Relaxed crystal structures

WRu3Si2 (P4/mmm), relaxed in r2SCAN:
{"group": "P4/mmm", "cell": {"a": 2.866, "c": 9.55}, "sites": [["W", "1a", 0, 0, 0], ["Ru", "1d", 0.5, 0.5, 0.5], ["Ru", "2h", 0.5, 0.5, 0.1966], ["Si", "2g", 0, 0, 0.3426]]}

WRu2Be (Fm-3m), relaxed in r2SCAN:
{"group": "Fm-3m", "cell": {"a": 5.944}, "sites": [["W", "4a", 0, 0, 0], ["Ru", "8c", 0.25, 0.25, 0.25], ["Be", "4b", 0.5, 0.5, 0.5]]}

WRu5 (P-62m), relaxed in r2SCAN:
{"group": "P-62m", "cell": {"a": 4.73, "c": 4.296}, "sites": [["W", "1a", 0, 0, 0], ["Ru", "2c", "1/3", "2/3", 0], ["Ru", "3g", 0.339, 0, 0.5]]}

WRu2 (I41/amd), relaxed in r2SCAN:
{"group": "I4_1/amd", "origin": 2, "cell": {"a": 3.818, "c": 23.59}, "sites": [["W", "8e", 0, 0.25, 0.2958], ["Ru", "8e", 0, 0.25, 0.1257], ["Ru", "8e", 0, 0.25, 0.7928]]}

Ru (Fm-3m), relaxed in r2SCAN:
{"group": "Fm-3m", "cell": {"a": 3.785}, "sites": [["Ru", "4a", 0, 0, 0]]}

Sc2WRu3 (Cmmm), relaxed in r2SCAN:
{"group": "Cmmm", "cell": {"a": 4.502, "b": 13.403, "c": 3.134}, "sites": [["Sc", "4i", 0, 0.3329, 0], ["W", "2a", 0, 0, 0], ["Ru", "2c", 0.5, 0, 0.5], ["Ru", "4j", 0, 0.1571, 0.5]]}
